Relaxed structures: P-3m1 MgBr2(0001) on P63/mmc MoS2(0001)

3 cells of MgBr2(0001) on 4 of MoS2(0001), with [01-10] along [11-20]; the film is strained by −4.1% and −4.1% in the plane and +3.1% along its normal. The learned potential PET-MAD placed the film on the substrate, for up to three pairs of terminations. DFT then relaxed up to 6 Å on each side of the interface, with the rest of the substrate held and the rest of the film rigid, and the same atoms of each slab alone.

The interface (18 Br, 9 Mg, 16 Mo and 32 S atoms), relaxed in r2SCAN+rVV10:
75
Lattice="6.3495 0 0 -3.1748 5.4989 0 0 0 56" pbc="T T F"
S 1.586 0.918 7.503
S 4.761 0.918 7.503
S -0.001 3.667 7.503
S 3.174 3.667 7.503
Mo -0.002 1.833 9.059
Mo 3.173 1.833 9.059
Mo -1.59 4.583 9.059
Mo 1.585 4.583 9.059
S 1.585 0.918 10.614
S 4.76 0.918 10.614
S -0.002 3.668 10.614
S 3.173 3.668 10.614
S 0 1.833 13.664
S 3.175 1.833 13.664
S -1.587 4.582 13.664
S 1.587 4.582 13.664
Mo 1.587 0.916 15.22
Mo 4.762 0.916 15.22
Mo 0 3.666 15.22
Mo 3.175 3.666 15.22
S 0 1.833 16.775
S 3.175 1.833 16.775
S -1.587 4.582 16.775
S 1.587 4.582 16.775
S 1.587 0.916 19.865
S 4.762 0.916 19.865
S 0 3.666 19.865
S 3.175 3.666 19.865
Mo 0 1.833 21.421
Mo 3.175 1.833 21.421
Mo -1.587 4.582 21.421
Mo 1.587 4.582 21.421
S 1.587 0.916 22.977
S 4.762 0.916 22.977
S 0 3.666 22.977
S 3.175 3.666 22.977
S 0.004 1.831 26.037
S 3.177 1.832 26.036
S -1.582 4.578 26.036
S 1.594 4.583 26.037
Mo 1.59 0.912 27.591
Mo 4.765 0.917 27.592
Mo 0.008 3.663 27.591
Mo 3.179 3.665 27.591
S 3.172 1.831 29.144
S -1.577 4.575 29.141
S 1.594 4.587 29.146
S 0.004 1.83 29.15
Br 4.231 1.6 32.585
Br 1.048 3.433 32.582
Br -2.131 5.276 32.592
Mg 2.107 1.605 34.14
Mg -1.066 3.435 34.138
Mg 2.106 5.27 34.143
Br -0.009 1.605 35.697
Br 3.166 3.436 35.692
Br -0.01 5.268 35.692
Br 4.225 1.599 38.992
Br 1.05 3.432 38.992
Br -2.125 5.265 38.992
Mg 2.109 1.6 40.544
Mg -1.066 3.433 40.544
Mg 2.109 5.266 40.544
Br -0.008 1.599 42.097
Br 3.167 3.432 42.097
Br -0.008 5.265 42.097
Br 4.223 1.596 45.408
Br 1.048 3.429 45.408
Br -2.127 5.262 45.408
Mg 2.104 1.597 46.96
Mg -1.071 3.43 46.96
Mg 2.104 5.262 46.96
Br -0.01 1.596 48.522
Br 3.164 3.429 48.522
Br -0.01 5.262 48.522

The strained slab of P-3m1 MgBr2(0001) alone (18 Br and 9 Mg atoms), relaxed in r2SCAN+rVV10:
27
Lattice="6.3495 0 0 -3.1748 5.4989 0 0 0 30.24" pbc="T T F"
Br 4.223 1.6 7.154
Br 1.047 3.431 7.153
Br -2.127 5.265 7.152
Mg 2.105 1.602 8.714
Mg -1.069 3.435 8.709
Mg 2.104 5.268 8.708
Br -0.01 1.598 10.263
Br 3.163 3.436 10.26
Br -0.009 5.265 10.264
Br 4.224 1.599 13.558
Br 1.049 3.431 13.558
Br -2.126 5.264 13.558
Mg 2.108 1.599 15.111
Mg -1.067 3.432 15.111
Mg 2.108 5.265 15.111
Br -0.009 1.599 16.663
Br 3.166 3.432 16.663
Br -0.009 5.264 16.663
Br 4.222 1.595 19.974
Br 1.047 3.428 19.974
Br -2.128 5.261 19.974
Mg 2.103 1.596 21.527
Mg -1.072 3.429 21.527
Mg 2.103 5.262 21.527
Br -0.011 1.595 23.088
Br 3.163 3.429 23.088
Br -0.011 5.261 23.088
